Relaxed structures: amorphous Sr50Zr50 oxide

A learned potential made each cell by melting and quenching, and DFT then relaxed it at 0 K.

A cell of the glass, with its volume free (O60Sr20Zr20), relaxed in r2SCAN+rVV10:
100
Lattice="11.6423 0 0 0 11.6423 0 0 0 11.6423" pbc="T T T"
O 3.62 6.746 0.109
O 0.88 7.105 0.236
O 5.873 4.468 0.398
O 11.217 3.894 0.46
O 8.95 6.109 0.711
Zr 6.299 9.539 0.712
Zr 10.96 5.915 0.751
Sr 8.263 3.746 0.888
Zr 5.407 6.315 0.942
Sr 9.079 11.389 0.977
Zr 0.148 8.981 1.137
Sr 4.051 2.704 1.178
O 2.381 4.499 1.276
O 6.657 11.441 1.369
O 1.865 1.658 1.489
O 8.14 9.059 1.477
Zr 2.348 6.457 1.923
O 11.427 10.836 1.873
O 10.574 7.727 2.004
O 4.925 8.955 1.977
Zr 0.797 3.194 2.141
O 1.818 8.654 2.142
O 0.367 5.444 2.532
Zr 8.544 7.313 2.498
Sr 3.107 10.732 2.549
O 4.246 6.121 2.628
O 6.577 6.873 2.629
O 10.868 2.047 2.688
O 7.083 2.665 2.665
O 4.581 0.975 3.001
Zr 6.555 0.853 3.152
O 8.915 5.307 3.264
O 8.859 0.188 3.354
Zr 11.154 0.164 3.759
Zr 4.953 7.841 3.892
O 1.6 3.45 3.999
Sr 6.205 4.639 3.991
O 2.257 6.605 4.066
O 1.445 11.438 4.235
Sr 9.063 2.61 4.341
O 8.629 7.685 4.539
O 3.532 9.179 4.489
Zr 0.892 5.285 4.634
Sr 1.12 8.757 4.71
Sr 2.943 1.646 4.824
O 10.752 10.268 4.978
O 6.058 9.14 5.067
O 6.997 0.902 5.161
O 10.73 4.202 5.208
Zr 9.471 5.899 5.167
Sr 8.379 10.308 5.164
O 5.189 6.473 5.339
O 4.998 3.031 5.382
O 11.342 6.804 5.37
O 10.921 1.46 5.551
O 7.903 4.575 5.737
O 4.326 0.127 6.201
Zr 4.303 9.829 6.284
Zr 5.721 1.63 6.645
O 1.287 4.689 6.594
Sr 3.787 4.825 6.615
Zr 11.632 2.978 6.695
Sr 7.017 7.461 6.654
Sr 0.526 11.184 6.843
O 1.587 1.782 6.992
O 2.508 9.441 7.105
O 9.275 6.152 7.301
O 6.966 2.798 7.839
Zr 8.116 4.458 7.779
Sr 11.568 6.524 7.84
O 5.43 8.969 7.828
O 4.213 2.391 7.939
O 6.648 0.061 7.976
O 10.006 3.272 7.953
O 10.224 11.409 8.267
O 11.49 8.827 8.374
O 6.686 5.746 8.478
O 8.275 8.796 8.537
Zr 2.504 1.914 8.903
O 3.614 5.48 8.862
Sr 8.536 1.279 8.969
Zr 6.697 10.115 9.074
O 0.744 3.068 9.28
Zr 9.988 9.808 9.259
Sr 1.909 9.435 9.436
O 1.901 0.123 9.521
Sr 4.805 7.336 9.511
Sr 5.367 3.82 9.582
O 8.507 4.128 9.936
Zr 10.532 3.589 10.061
Sr 8.388 6.675 10.077
O 10.892 5.664 10.205
O 8.257 10.721 10.333
O 3.334 2.783 10.526
Sr 2.081 4.946 10.548
O 5.352 9.934 10.56
O 9.904 1.851 10.942
O 11.292 9.879 10.953
O 6.449 7.554 11.343
Sr 0.423 0.728 11.417

A cell of the glass, with its volume free (O60Sr20Zr20), relaxed in r2SCAN+rVV10:
100
Lattice="11.5757 0 0 0 11.5757 0 0 0 11.5757" pbc="T T T"
O 8.204 2.047 0.003
O 9.312 8.697 0.414
Sr 1.985 10.334 0.724
O 7.411 6.819 0.84
Sr 10.501 1.806 0.959
O 6.298 9.943 0.997
Sr 4.735 6.39 1.08
O 11.189 10.973 1.18
Zr 7.868 4.764 1.261
O 5.343 2.082 1.375
O 0.457 8.045 1.401
Zr 3.188 2.044 1.493
O 1.179 2.355 1.588
O 2.265 6.112 1.644
O 3.45 8.555 1.704
Zr 7.643 8.668 1.743
Sr 7.383 0.737 1.94
O 9.833 4.409 2.295
Zr 10.647 9.369 2.377
O 3.041 0.307 2.475
O 8.618 10.325 2.548
O 7.614 3.124 2.639
O 6.212 5.254 2.667
O 3.549 3.476 2.847
Sr 1.065 4.442 2.902
Zr 1.96 7.872 2.932
Sr 4.759 10.085 2.997
O 9.313 7.928 3.093
Zr 5.6 3.396 3.228
Sr 0.605 0.533 3.3
O 9.901 1.47 3.35
O 1.005 9.663 3.258
O 6.66 8.597 3.544
O 5.911 1.293 3.938
Zr 9.324 3.301 3.907
O 1.124 6.567 4.219
O 10.35 10.048 4.487
Zr 8.369 9.393 4.551
O 3.151 8.623 4.73
Sr 10.278 6.455 4.822
O 11.222 3.676 4.858
Sr 6.581 6.36 4.988
O 5.477 4.002 5.098
Sr 3.39 1.048 5.2
O 8.564 4.815 5.151
O 5.266 10.705 5.441
O 1.015 1.143 5.547
Zr 6.648 0.85 5.704
O 8.191 2.247 5.727
O 8.316 7.886 5.76
Sr 0.758 9.442 5.849
Sr 10.092 0.622 5.867
O 2.919 3.33 5.99
O 7.997 10.893 5.954
Sr 2.708 6.207 6.06
Zr 4.25 9.269 6.314
Zr 0.928 3.072 6.438
O 5.028 7.493 6.541
O 10.913 7.697 6.735
O 5.191 1.555 6.869
Zr 4.863 3.697 7.054
Zr 8.396 4.061 7.055
O 2.714 10.489 7.061
O 6.638 4.847 7.382
O 0.925 4.951 7.409
O 10.932 2.255 7.558
O 3.855 5.18 7.788
O 1.765 7.809 7.801
Sr 9.011 8.954 7.775
O 11.203 10.75 7.789
O 9.758 5.268 7.95
Zr 11.522 6.581 8.187
O 1.869 2.147 8.299
O 8.348 2.663 8.587
Zr 0.376 0.807 8.657
Sr 5.37 6.652 8.798
O 4.388 9.311 8.774
Sr 3.873 0.859 8.873
Zr 2.394 9.391 8.86
O 4.93 3.139 9.1
Sr 2.619 4.212 9.528
O 10.357 7.735 9.528
O 8.533 10.74 9.506
O 7.445 7.789 9.557
Sr 10.422 3.801 9.695
Zr 8.337 1.121 9.81
O 1.8 11.215 9.769
O 6.258 0.82 10.073
O 10.573 1.193 10.135
O 0.596 5.609 10.233
Sr 6.35 9.921 10.192
Sr 10.714 10.01 10.502
O 3.403 6.406 10.642
O 1.509 8.705 10.557
Zr 8.851 7.106 10.749
Zr 5.644 2.626 10.936
O 3.546 2.247 11.077
O 9.081 5.149 11.192
Zr 1.616 6.866 11.422
O 6.288 4.403 11.567

A cell of the glass, with its volume free (O60Sr20Zr20), relaxed in r2SCAN+rVV10:
100
Lattice="11.749 0 0 0 11.749 0 0 0 11.749" pbc="T T T"
O 3.222 2.307 0.181
O 7.288 11.693 0.236
Zr 1.348 1.312 0.317
O 1.987 11.023 0.329
Zr 9.377 0.008 0.411
O 8.432 4.321 0.486
O 0.135 3.043 0.72
O 7.038 6.943 0.847
O 11.382 0.209 0.923
Zr 0.167 9.888 0.928
O 3.446 7.549 1.006
O 9.861 9.797 1.091
O 6.6 2.498 1.414
Zr 6.691 5.061 1.386
O 1.745 5.312 1.424
O 4.623 4.756 1.509
O 0.34 7.955 1.52
Sr 3.835 9.854 1.815
O 4.882 0.258 2.064
O 8.988 0.905 2.182
Zr 6.882 0.255 2.313
Zr 1.04 3.71 2.417
Zr 3.377 6.084 2.424
O 1.658 1.757 2.539
Sr 4.27 2.486 2.522
O 7.053 10.026 2.532
Sr 8.497 8.024 2.613
Sr 9.169 3.357 2.662
O 0.824 10.087 2.964
O 7.498 5.002 3.155
Sr 11.222 0.492 3.434
Zr 0.465 8.123 3.525
O 2.751 4.253 3.591
O 11.348 4.124 3.677
O 10.438 7.167 3.726
O 2.177 7.213 3.882
O 4.632 6.356 4.073
O 4.256 9.427 4.098
O 7.049 0.696 4.348
Sr 2.63 11.138 4.831
O 9.884 2.333 4.947
Sr 6.61 9.978 4.938
O 9.432 10.962 4.894
Sr 6.666 5.689 5.224
O 8.09 7.777 5.177
Zr 3.838 7.889 5.254
O 11.626 8.732 5.439
Zr 8.624 1.002 5.598
Zr 2.819 4.58 5.592
Zr 9.971 7.199 5.685
O 0.445 11.707 5.705
Zr 11.118 4.155 5.767
O 9.222 5.161 5.958
O 1.279 3.384 6.17
O 4.511 3.899 6.158
O 11.688 6.02 6.213
O 4.548 11.641 6.175
Zr 10.796 10.436 6.349
O 5.373 8.127 6.502
O 2.884 9.338 6.535
O 2.951 6.335 6.567
O 7.555 2.201 7.004
O 9.723 0.28 7.263
Sr 1.254 7.849 7.44
O 9.87 8.556 7.372
Zr 4.604 10.242 7.504
Sr 0.289 1.45 7.639
O 10.527 3.41 7.644
Zr 8.45 3.908 7.596
Sr 5.006 1.927 7.669
O 7.124 5.43 7.733
O 6.635 10.381 7.707
Sr 7.425 8.08 7.8
Sr 4.679 5.69 8.221
O 0.019 10.203 8.194
Sr 7.951 0.349 8.894
O 3.968 11.442 8.928
O 3.931 3.517 9.124
O 8.505 3.746 9.545
Zr 10.328 9.232 9.45
O 2.796 8.317 9.558
O 5.878 7.445 9.676
Sr 1.856 10.587 9.682
O 6.246 1.742 9.925
O 8.995 7.864 9.916
O 0.805 1.374 10.135
O 9.267 10.648 10.248
Sr 10.749 3.21 10.347
Sr 7.749 5.913 10.303
O 3.438 5.825 10.576
O 0.132 9.017 10.745
Zr 4.28 7.841 10.772
O 9.191 1.616 10.935
Zr 4.061 3.973 10.981
O 6.047 4.322 11.064
Sr 4.801 0.292 11.193
Zr 7.409 2.647 11.261
Sr 1.312 6.846 11.426
O 4.953 9.602 11.432
Sr 7.338 9.197 11.489

A cell of the glass, with its volume free (O60Sr20Zr20), relaxed in r2SCAN+rVV10:
100
Lattice="11.4952 0 0 0 11.4952 0 0 0 11.4952" pbc="T T T"
Sr 9.119 6.527 0.012
Sr 7.244 3.02 0.071
Zr 10.616 9.514 0.141
O 3.057 1.413 0.165
Sr 2.44 9.04 0.498
O 9.024 10.666 0.824
O 0.525 10.809 0.814
Zr 4.744 0.342 0.983
Zr 1.864 2.8 1.162
O 9.24 2.476 1.265
O 2.791 4.529 1.419
O 7.408 7.361 1.471
O 10.608 5.362 1.603
O 4.227 7.739 1.592
O 10.272 8.186 1.775
O 6.097 10.414 1.886
O 5.511 2.033 1.985
O 1.418 6.944 2.201
O 3.43 10.516 2.175
Sr 7.817 0.818 2.294
O 5.18 5.19 2.391
O 0.321 2.536 2.542
Zr 10.018 3.663 2.629
O 8.058 4.601 2.77
Zr 3.197 6.274 2.766
Sr 8.456 9.31 2.829
Zr 6.859 6.159 2.911
Zr 4.824 9.198 2.963
Sr 0.958 0.023 3.076
Zr 11.066 6.842 3.135
O 2.819 2.063 3.196
Zr 4.401 3.281 3.207
O 6.565 8.431 4.014
O 3.828 7.594 4.135
O 10.084 10.805 4.119
O 9.296 2.248 4.204
O 3.127 4.81 4.165
O 10.958 5.051 4.244
O 9.396 7.601 4.506
O 7.318 0.057 4.643
O 0.461 8.033 4.651
O 4.521 10.334 4.703
Sr 1.236 3.434 4.821
O 5.165 2.879 4.933
O 6.777 5.884 4.954
Sr 7.414 3.572 5.299
Zr 9.039 0.67 5.447
Sr 2.597 9.023 5.55
Zr 10.628 9.351 5.482
Zr 7.708 7.516 5.787
Zr 6.241 10.142 5.77
O 0.849 10.541 5.757
Sr 4.503 5.992 5.873
Sr 3.833 1.112 6.048
O 8.389 9.511 6.168
O 1.376 1.702 6.598
O 6.01 8.256 6.647
Sr 10.733 6.018 6.728
O 8.207 1.809 6.895
O 10.159 11.224 6.986
O 5.328 11.073 7.194
O 3.133 4.347 7.31
O 8.3 6.379 7.329
O 2.963 7.613 7.297
O 10.604 8.433 7.336
O 10.469 3.729 7.498
Zr 0.632 0.154 7.55
O 6.722 3.851 7.787
O 2.364 10.647 8.218
O 4.991 5.92 8.276
Zr 8.761 3.279 8.35
Zr 9.289 9.663 8.488
Zr 2.799 6.114 8.589
O 4.167 1.774 8.666
Sr 1.101 3.418 8.661
Zr 4.651 3.805 8.696
O 0.811 5.96 8.699
Sr 4.818 8.856 8.692
Sr 6.64 0.835 8.803
Zr 6.985 5.846 8.878
Sr 0.987 8.552 8.87
O 7.439 10.169 8.891
O 1.104 1.148 9.367
O 10.864 10.518 9.492
Zr 2.988 0.509 9.713
O 8.714 1.954 9.752
O 8.543 4.844 9.771
O 3.193 4.515 9.946
O 6.522 7.318 10.089
O 3.08 7.413 10.137
O 5.903 4.352 10.21
O 9.244 8.581 10.221
O 4.054 10.575 10.7
Sr 10.611 1.215 11.092
O 0.401 8.064 11.067
O 6.259 0.716 11.247
O 0.653 3.277 11.225
Sr 7.097 9.528 11.207
Sr 1.015 5.758 11.426
Sr 4.754 6.066 11.365

A cell of the glass, with its volume free (O60Sr20Zr20), relaxed in r2SCAN+rVV10:
100
Lattice="11.5214 0 0 0 11.5214 0 0 0 11.5214" pbc="T T T"
O 3.49 0.065 0.141
O 6.679 6.616 0.209
Zr 7.926 8.245 0.204
Zr 5.356 10.51 0.174
O 3.851 9.012 0.28
O 7.097 3.821 0.37
O 1.005 5.227 0.424
O 1.29 2.344 0.461
O 0.8 11.046 0.513
O 9.492 9.677 0.599
O 6.303 0.6 0.963
O 9.968 1.011 0.967
Sr 2.709 7.001 1.147
O 3.633 4.073 1.285
O 6.722 9.383 1.51
Zr 2.635 10.298 1.585
Sr 9.23 3.325 1.673
O 9.132 7.261 1.699
Zr 1.685 4.044 1.78
Zr 0.331 1.097 1.906
Sr 5.73 5.148 1.882
Sr 4.478 1.648 2.204
Sr 8.184 11.391 2.21
O 1.501 8.798 2.35
O 4.507 10.436 2.417
O 2.266 0.582 2.554
O 4.55 7.186 2.75
Sr 10.691 9.279 2.8
O 0.094 2.944 2.854
O 1.693 5.575 3.119
Zr 5.562 8.804 3.173
O 11.355 0.011 3.499
Zr 8.653 6.729 3.548
O 8.116 2.099 3.696
O 9.157 4.678 3.681
O 5.464 3.536 3.817
O 6.831 5.726 3.976
O 7.393 8.246 3.998
O 10.382 7.246 4.415
Sr 11.396 4.85 4.532
Sr 3.714 5.631 4.513
O 4.448 1.048 4.59
Zr 7.417 3.87 4.619
O 8.954 10.63 4.588
Sr 2.043 0.675 4.935
Sr 10.133 1.387 4.873
O 2.668 3.434 4.937
O 5.273 9.562 5.04
Sr 1.254 7.903 5.203
Sr 6.591 0.151 5.263
Zr 4.587 2.76 5.522
O 3.738 7.58 5.819
O 6.656 2.555 6.129
O 2.12 10.132 6.051
Sr 6.335 7.154 6.174
O 11.49 2.901 6.42
O 7.935 5.009 6.425
O 1.468 5.639 6.423
Zr 9.396 9.992 6.402
O 4.992 4.647 6.547
Zr 3.95 9.361 6.598
Zr 1.774 3.591 6.81
O 11 8.708 6.846
O 10.906 11.347 6.902
O 3.195 2.006 7.006
O 8.044 11.366 7.221
O 5.181 11.168 7.252
O 8.061 8.745 7.379
Zr 6.628 4.035 7.757
Sr 9.595 6.862 7.842
Zr 0.815 10.009 7.888
O 2.108 8.376 7.959
O 5.395 8.708 7.968
Sr 9.672 1.556 8.159
Zr 6.749 10.213 8.444
Zr 4.186 0.982 8.536
Zr 1.803 6.403 8.474
O 5.501 2.571 8.741
O 2.018 4.269 8.669
O 2.377 11.255 8.791
O 8.243 3.6 9.082
O 11.519 6.24 9.149
O 6.23 5.461 9.155
O 11.309 9.806 9.606
O 8.66 0.03 9.838
O 5.558 11.459 9.783
O 11.399 1.186 9.852
O 3.119 2.045 9.908
Sr 5.053 7.519 9.977
O 2.995 6.403 10.077
Sr 0.098 3.779 10.207
Sr 3.99 4.163 10.198
O 8.774 7.121 10.195
O 6.719 9.314 10.396
Zr 1.813 0.739 10.55
Sr 7.068 1.77 10.519
Zr 7.873 5.157 10.589
Zr 10.291 11.084 10.83
O 9.706 4.752 11.316
Sr 10.896 6.93 11.373

A cell of the glass, with its volume free (O60Sr20Zr20), relaxed in r2SCAN+rVV10:
100
Lattice="11.5246 0 0 0 11.5246 0 0 0 11.5246" pbc="T T T"
O 8.205 1.986 0.144
Zr 9.419 0.462 0.227
Zr 9.634 8.698 0.198
Zr 1.474 2.388 0.278
O 11.256 1.168 0.367
O 5.122 5.251 0.405
O 5.838 7.876 0.411
Zr 6.858 6.175 0.533
Zr 3.596 10.593 0.781
O 2.027 0.369 0.918
O 11.424 3.914 0.879
O 10.755 7.163 0.921
O 10.927 10.134 1.147
O 1.573 6.005 1.586
Sr 6.507 0.648 1.732
O 3.508 8.845 1.798
O 8.632 8.903 1.955
Sr 1.16 8.437 2.052
O 8.886 0.272 2.166
O 1.953 3.048 2.202
Sr 8.791 3.431 2.169
Sr 4.073 4.349 2.332
O 7.505 5.713 2.416
O 4.478 11.219 2.518
O 6.104 2.874 2.594
Sr 5.901 8.73 2.588
Zr 0.799 4.572 2.947
Sr 9.438 6.933 3.066
Zr 9.826 10.298 3.232
O 10.412 4.86 3.388
O 5.002 6.507 3.383
Sr 1.543 1.239 3.619
O 11.31 8.88 4.015
O 6.391 0.34 4.249
O 2.113 5.578 4.276
O 11.026 0.035 4.355
O 8.403 2.606 4.39
O 2.425 10.56 4.471
Zr 6.461 2.331 4.566
Zr 6.419 5.887 4.572
Zr 4.498 11.093 4.586
O 0.744 3.378 4.723
O 8.709 9.788 4.748
O 5.152 9.285 4.802
O 3.93 1.753 4.886
Sr 3.317 7.643 4.927
O 8.105 6.836 5.087
O 6.023 4.166 5.533
Zr 0.742 10.321 5.595
Sr 9.86 3.973 5.791
Sr 8.942 0.525 5.972
Sr 10.239 7.845 5.965
Zr 1.598 4.725 6.054
O 5.401 6.896 6.065
Sr 7.03 8.813 6.297
O 6.834 1.826 6.58
O 11.503 5.7 6.561
O 1.415 8.738 6.658
O 1.507 0.39 6.796
Zr 3.334 1.551 6.76
O 4.294 11.265 6.866
O 10.627 10.34 6.996
O 2.942 5.831 7.223
O 1.843 2.977 7.295
O 10.304 2.167 7.456
Zr 6.512 3.545 7.664
O 8.255 4.709 7.79
Zr 4.858 6.588 7.972
O 7.834 10.446 7.999
O 4.538 2.392 8.065
O 9.523 7.954 8.231
Zr 0.441 1.556 8.325
O 6.783 7.282 8.429
Sr 2.793 9.963 8.395
Sr 6.072 0.478 8.538
Sr 0.594 7.137 8.508
Zr 9.673 10.048 8.721
O 5.282 4.831 8.805
O 7.155 2.464 9.147
Zr 8.489 6.324 9.115
O 4.173 8.083 9.076
Sr 2.901 4.059 9.216
O 1.694 0.307 9.53
O 10.529 0.274 9.605
Sr 9.413 3.23 9.689
O 10.397 5.694 9.833
O 0.68 2.904 9.855
Sr 6.455 9.105 10.079
O 11.082 9.193 10.129
O 1.725 6 10.268
O 7.738 4.957 10.686
O 8.596 10.324 10.792
O 8.236 7.5 10.859
Sr 5.815 3.192 10.96
Zr 0.651 10.872 10.965
O 2.189 9.533 11.078
O 5.176 11.047 11.137
O 3.301 2.909 11.293
Zr 0.181 5.643 11.447
Sr 3.534 7.166 11.488
